Relaxed structures: C2/m SrBi2O4(100) on Fdd2 Au2O3(010)

3 cells of SrBi2O4(100) on 4 of Au2O3(010), with [011] along [001]; the film is strained by +3.7% and −0.4% in the plane and −1.0% along its normal. The learned potential PET-MAD placed the film on the substrate, for up to three pairs of terminations. DFT then relaxed up to 6 Å on each side of the interface, with the rest of the substrate held and the rest of the film rigid, and the same atoms of each slab alone.

The interface (56 Au, 24 Bi, 132 O and 12 Sr atoms), relaxed in r2SCAN+rVV10:
224
Lattice="-7.6936 0 0 0 -10.5419 0 0 0 53.76" pbc="T T F"
O -4.677 -7.88 7.246
O -0.831 -7.88 7.246
O -6.601 -2.609 7.246
O -2.754 -2.609 7.246
Au -7.131 -9.151 7.76
Au -3.284 -9.151 7.76
Au -5.208 -3.88 7.76
Au -1.361 -3.88 7.76
O -3.851 -5.275 8.027
O -0.004 -5.275 8.027
O -5.774 -0.004 8.027
O -1.927 -0.004 8.027
Au -5.006 -6.694 8.765
Au -1.159 -6.694 8.765
Au -6.929 -1.423 8.765
Au -3.083 -1.423 8.765
O -6.367 -8.088 9.387
O -2.52 -8.088 9.387
O -4.443 -2.818 9.387
O -0.597 -2.818 9.387
O -5.314 -5.454 10.401
O -1.467 -5.454 10.401
O -7.237 -0.183 10.401
O -3.391 -0.183 10.401
Au -5.818 -9.307 10.885
Au -1.972 -9.307 10.885
Au -3.895 -4.036 10.885
Au -0.048 -4.036 10.885
O -4.562 -7.913 11.473
O -0.716 -7.913 11.473
O -6.486 -2.642 11.473
O -2.639 -2.642 11.473
Au -5.796 -6.505 12.045
Au -1.95 -6.505 12.045
Au -3.873 -1.234 12.045
Au -0.026 -1.234 12.045
O -5.288 -10.35 12.521
O -1.442 -10.35 12.521
O -7.212 -5.079 12.521
O -3.365 -5.079 12.521
O -6.25 -7.715 13.62
O -2.403 -7.715 13.62
O -4.327 -2.444 13.62
O -0.48 -2.444 13.62
Au -4.83 -9.141 14.091
Au -0.983 -9.141 14.091
Au -6.753 -3.87 14.091
Au -2.907 -3.87 14.091
O -5.51 -5.271 14.678
O -1.663 -5.271 14.678
O -7.433 0 14.678
O -3.586 0 14.678
Au -6.753 -6.672 15.266
Au -2.907 -6.672 15.266
Au -4.83 -1.401 15.266
Au -0.983 -1.401 15.266
O -4.327 -8.098 15.737
O -0.48 -8.098 15.737
O -6.25 -2.827 15.737
O -2.403 -2.827 15.737
O -7.212 -5.463 16.835
O -3.365 -5.463 16.835
O -5.288 -0.192 16.835
O -1.442 -0.192 16.835
Au -3.868 -9.307 17.306
Au -0.021 -9.307 17.306
Au -5.792 -4.037 17.306
Au -1.945 -4.037 17.306
O -6.472 -7.907 17.894
O -2.625 -7.907 17.894
O -4.548 -2.635 17.894
O -0.701 -2.635 17.894
Au -3.868 -6.505 18.481
Au -0.021 -6.505 18.481
Au -5.792 -1.234 18.481
Au -1.945 -1.234 18.481
O -7.212 -10.35 18.952
O -3.365 -10.35 18.952
O -5.288 -5.079 18.952
O -1.442 -5.079 18.952
O -4.327 -7.715 20.051
O -0.48 -7.715 20.051
O -6.25 -2.444 20.051
O -2.403 -2.444 20.051
Au -6.753 -9.141 20.522
Au -2.907 -9.141 20.522
Au -4.83 -3.87 20.522
Au -0.983 -3.87 20.522
O -7.433 -5.271 21.109
O -3.586 -5.271 21.109
O -5.51 0 21.109
O -1.663 0 21.109
Au -4.83 -6.672 21.697
Au -0.983 -6.672 21.697
Au -6.753 -1.401 21.697
Au -2.907 -1.401 21.697
O -6.25 -8.098 22.168
O -2.403 -8.098 22.168
O -4.327 -2.827 22.168
O -0.48 -2.827 22.168
O -5.288 -5.463 23.266
O -1.442 -5.463 23.266
O -7.212 -0.192 23.266
O -3.365 -0.192 23.266
Au -5.804 -9.306 23.726
Au -3.859 -4.058 23.718
Au -0.043 -4.026 23.736
Au -1.95 -9.304 23.765
O -4.568 -7.902 24.318
O -0.681 -7.928 24.329
O -6.533 -2.607 24.333
O -2.635 -2.64 24.278
Au -5.801 -6.492 24.887
Au -1.904 -6.526 24.923
Au -3.896 -1.262 24.865
Au -0.081 -1.209 24.915
O -5.31 -10.365 25.347
O -1.453 -10.332 25.444
O -7.237 -5.069 25.369
O -3.352 -5.125 25.352
O -4.431 -2.53 26.33
O -6.262 -7.697 26.415
O -0.653 -2.397 26.443
O -2.281 -7.734 26.511
Au -4.859 -9.151 26.928
Au -3.063 -3.89 26.941
Au -6.927 -3.842 26.957
Au -0.891 -9.196 27.069
O -5.59 -5.149 27.533
O -3.731 -0.089 27.501
O -1.822 -5.237 27.631
O -7.521 -0.159 27.879
Au -5.126 -1.401 27.989
Au -6.675 -6.696 28.086
Au -3.032 -6.728 28.104
Au -1.229 -1.544 28.182
O -2.777 -2.754 28.485
O -4.301 -8.208 28.59
O -0.201 -8.193 28.647
O -6.497 -2.75 28.578
O -3.667 -5.793 29.761
O -6.71 -5.905 29.939
O -1.623 -1.124 30.177
Bi -3.625 -10.518 30.422
Bi -5.764 -3.846 30.504
Bi -1.165 -6.966 30.623
Bi -7.585 -10.077 30.812
O -1.842 -9.104 30.892
Bi -5.019 -7.122 30.868
Bi -2.096 -3.296 30.91
O -4.123 -2.087 30.995
O -7.13 -8.016 31.573
O -7.458 -3.387 31.72
O -5.145 -5.563 32.24
O -4.213 -10 32.374
O -1.752 -6.47 32.562
O -0.074 -10.504 32.813
O -2.468 -3.162 32.93
Sr -1.983 -8.907 33.518
Sr -7.283 -5.43 33.508
Sr -4.389 -1.79 33.524
Sr -5.916 -9.154 33.955
Sr -3.265 -5.316 33.986
Sr -0.564 -2.01 34.006
O -0.006 -7.616 34.64
O -5.33 -3.947 34.622
O -2.569 -0.563 34.641
O -3.635 -7.83 35.136
O -1.07 -4.316 35.136
O -6.199 -0.802 35.136
Bi -0.102 -7.518 36.639
Bi -5.231 -4.004 36.639
Bi -2.666 -0.49 36.639
O -0.83 -9.677 36.754
O -6.042 -8.793 36.765
O -5.959 -6.163 36.754
O -3.477 -5.279 36.765
O -3.394 -2.649 36.754
O -0.913 -1.765 36.765
Bi -4.23 -7.416 37.043
Bi -1.666 -3.902 37.043
Bi -6.795 -0.388 37.043
Bi -1.723 -9.061 39.917
Bi -6.852 -5.547 39.917
Bi -4.287 -2.033 39.917
O -7.69 -10.316 40.21
O -7.605 -7.685 40.196
O -5.126 -6.801 40.21
O -5.041 -4.171 40.196
O -2.561 -3.288 40.21
O -2.476 -0.657 40.196
Bi -5.855 -8.962 40.325
Bi -3.29 -5.448 40.325
Bi -0.726 -1.934 40.325
O -2.326 -8.647 41.822
O -7.455 -5.133 41.822
O -4.89 -1.619 41.822
O -5.877 -8.909 42.339
O -3.313 -5.396 42.339
O -0.748 -1.882 42.339
Sr -0.155 -7.526 42.995
Sr -5.284 -4.012 42.995
Sr -2.719 -0.498 42.995
Sr -3.92 -7.614 43.442
Sr -1.356 -4.1 43.442
Sr -6.485 -0.586 43.442
O -0.777 -9.738 44.115
O -5.906 -6.224 44.115
O -3.342 -2.71 44.115
O -4.314 -10.002 44.583
O -1.749 -6.488 44.583
O -6.878 -2.974 44.583
Bi -0.75 -9.729 46.127
Bi -5.879 -6.215 46.127
Bi -3.315 -2.701 46.127
O -6.61 -8.366 46.178
O -4.126 -7.476 46.203
O -4.046 -4.852 46.178
O -1.562 -3.962 46.203
O -1.481 -1.338 46.178
O -6.691 -0.448 46.203
Bi -4.889 -9.605 46.482
Bi -2.325 -6.091 46.482
Bi -7.454 -2.577 46.482

The strained slab of C2/m SrBi2O4(100) alone (24 Bi, 48 O and 12 Sr atoms), relaxed in r2SCAN+rVV10:
84
Lattice="-7.6936 0 0 0 -10.5419 0 0 0 30.24" pbc="T T F"
Bi -3.599 -10.437 7.109
Bi -1.036 -6.922 7.109
Bi -6.165 -3.409 7.109
O -1.81 -9.042 7.415
O -7.016 -8.154 7.442
O -6.939 -5.528 7.415
O -4.451 -4.64 7.442
O -4.375 -2.015 7.415
O -1.886 -1.126 7.442
Bi -0.056 -10.303 7.497
Bi -5.185 -6.789 7.497
Bi -2.62 -3.275 7.497
O -4.196 -10.018 8.995
O -1.631 -6.504 8.995
O -6.761 -2.99 8.995
O -0.033 -10.287 9.502
O -5.162 -6.773 9.502
O -2.597 -3.259 9.502
Sr -2.023 -8.898 10.157
Sr -7.152 -5.384 10.157
Sr -4.587 -1.87 10.157
Sr -5.784 -8.983 10.618
Sr -3.22 -5.469 10.618
Sr -0.655 -1.955 10.618
O -0.071 -7.598 11.27
O -5.2 -4.084 11.27
O -2.636 -0.57 11.27
O -3.615 -7.862 11.776
O -1.051 -4.348 11.776
O -6.18 -0.834 11.776
Bi -0.082 -7.55 13.278
Bi -5.211 -4.036 13.278
Bi -2.647 -0.522 13.278
O -0.811 -9.708 13.393
O -6.023 -8.824 13.404
O -5.94 -6.194 13.393
O -3.458 -5.31 13.404
O -3.375 -2.68 13.393
O -0.894 -1.796 13.404
Bi -4.211 -7.447 13.682
Bi -1.647 -3.933 13.682
Bi -6.776 -0.419 13.682
Bi -1.704 -9.093 16.556
Bi -6.833 -5.579 16.556
Bi -4.268 -2.065 16.556
O -7.671 -10.347 16.849
O -7.586 -7.716 16.835
O -5.106 -6.833 16.849
O -5.021 -4.202 16.835
O -2.542 -3.319 16.849
O -2.457 -0.688 16.835
Bi -5.836 -8.994 16.963
Bi -3.271 -5.48 16.963
Bi -0.706 -1.966 16.963
O -2.307 -8.679 18.461
O -7.436 -5.165 18.461
O -4.871 -1.651 18.461
O -5.858 -8.941 18.978
O -3.294 -5.427 18.978
O -0.729 -1.913 18.978
Sr -0.136 -7.558 19.634
Sr -5.265 -4.044 19.634
Sr -2.7 -0.53 19.634
Sr -3.901 -7.646 20.081
Sr -1.337 -4.132 20.081
Sr -6.466 -0.618 20.081
O -0.758 -9.77 20.754
O -5.887 -6.256 20.754
O -3.323 -2.742 20.754
O -4.295 -10.034 21.222
O -1.73 -6.52 21.222
O -6.859 -3.006 21.222
Bi -0.731 -9.761 22.765
O -6.591 -8.398 22.817
O -4.107 -7.508 22.842
Bi -5.86 -6.247 22.765
O -4.027 -4.884 22.817
O -1.543 -3.994 22.842
Bi -3.296 -2.733 22.765
O -1.462 -1.37 22.817
O -6.672 -0.48 22.842
Bi -4.87 -9.636 23.121
Bi -2.305 -6.122 23.121
Bi -7.434 -2.608 23.121
